Relaxed structures from a DFT study of a vacancy of Ta in TaC (Fm-3m)

They can include metastable forms and reference structures, such as a clean host or a free molecule. Learned potentials proposed many of the starting structures, and made any amorphous part.

A periodic cell (C64Ta63), relaxed in PBEsol:
127
Lattice="0 8.8778 8.8778 8.8778 0 8.8778 8.8778 8.8778 0" pbc="T T T"
Ta 2.175 2.176 -0.001
Ta 4.441 4.441 -0.001
Ta 6.706 6.705 -0.001
Ta 2.176 0.002 2.173
Ta 0.001 2.175 2.173
C 2.217 2.218 2.215
C 4.44 4.44 2.216
C 6.663 6.663 2.215
Ta 8.879 6.705 2.173
Ta 6.705 8.879 2.173
C 8.879 8.879 2.228
Ta 4.44 0.001 4.438
C 4.44 2.218 4.438
Ta 0.001 4.441 4.439
C 2.218 4.44 4.438
Ta 4.44 4.441 4.438
C 6.662 4.44 4.438
Ta 8.879 4.441 4.439
C 4.44 6.662 4.438
Ta 6.664 6.663 4.437
C 8.879 6.664 4.431
Ta 11.095 6.663 4.437
Ta 4.441 8.879 4.438
C 6.664 8.879 4.431
C 11.095 8.879 4.431
Ta 6.664 11.095 4.437
C 8.879 11.095 4.431
Ta 11.095 11.095 4.437
Ta 8.879 8.879 4.47
Ta 6.706 0.002 6.704
C 6.663 2.217 6.661
Ta 8.879 2.175 6.703
C 4.44 4.44 6.66
Ta 6.663 4.44 6.661
C 8.879 4.433 6.662
Ta 11.095 4.44 6.661
Ta 0.002 6.705 6.703
C 2.217 6.663 6.661
Ta 4.44 6.664 6.661
C 6.66 6.66 6.657
Ta 8.879 6.662 6.66
C 11.099 6.66 6.657
Ta 13.319 6.664 6.661
Ta 2.175 8.879 6.703
C 4.433 8.879 6.661
Ta 6.662 8.879 6.66
C 8.879 8.879 6.672
Ta 11.097 8.879 6.66
C 13.326 8.879 6.661
Ta 4.44 11.095 6.661
C 6.66 11.099 6.657
Ta 8.879 11.096 6.66
C 11.099 11.099 6.657
Ta 13.319 11.095 6.661
Ta 6.663 13.319 6.661
C 8.879 13.325 6.662
Ta 11.095 13.319 6.661
Ta 6.705 2.176 8.877
C 8.879 2.23 8.877
Ta 4.44 4.441 8.877
C 6.664 4.433 8.877
C 11.095 4.433 8.877
Ta 8.879 4.473 8.877
Ta 2.175 6.705 8.877
C 4.433 6.664 8.877
Ta 6.662 6.662 8.877
C 8.879 6.675 8.877
Ta 11.096 6.662 8.877
C 13.325 6.664 8.877
C 2.229 8.879 8.877
Ta 4.472 8.879 8.877
C 6.674 8.879 8.877
Ta 8.879 8.879 8.877
C 11.084 8.879 8.877
Ta 13.286 8.879 8.877
C 15.529 8.879 8.877
C 4.433 11.095 8.877
Ta 6.662 11.096 8.877
C 8.879 11.084 8.877
Ta 11.096 11.096 8.877
C 13.325 11.095 8.877
C 6.664 13.325 8.877
Ta 8.879 13.286 8.877
C 11.095 13.325 8.877
C 8.879 15.529 8.877
Ta 6.663 4.44 11.093
C 8.879 4.433 11.093
Ta 11.095 4.44 11.093
Ta 4.44 6.663 11.093
C 6.66 6.66 11.097
Ta 8.879 6.663 11.094
C 11.099 6.66 11.097
Ta 13.319 6.663 11.093
C 4.433 8.879 11.093
Ta 6.662 8.879 11.094
C 8.879 8.879 11.082
Ta 11.097 8.879 11.094
C 13.326 8.879 11.093
Ta 4.44 11.095 11.093
C 6.66 11.099 11.097
Ta 8.879 11.096 11.094
C 11.099 11.099 11.097
Ta 13.319 11.095 11.093
C 15.541 11.095 11.093
Ta 6.663 13.319 11.093
C 8.879 13.325 11.093
Ta 11.095 13.319 11.093
C 13.318 13.318 11.094
C 11.095 15.541 11.093
Ta 6.664 6.663 13.316
C 8.879 6.664 13.323
Ta 11.095 6.663 13.317
C 6.664 8.879 13.323
Ta 8.879 8.879 13.284
C 11.095 8.879 13.323
Ta 6.664 11.095 13.317
C 8.879 11.095 13.323
Ta 11.095 11.095 13.317
C 13.318 11.096 13.316
C 11.096 13.318 13.316
Ta 13.318 13.318 13.316
C 15.54 13.318 13.316
C 13.318 15.54 13.316
C 8.879 8.879 15.527
C 11.095 11.096 15.539
C 13.318 13.318 15.538
C 15.541 15.541 15.539
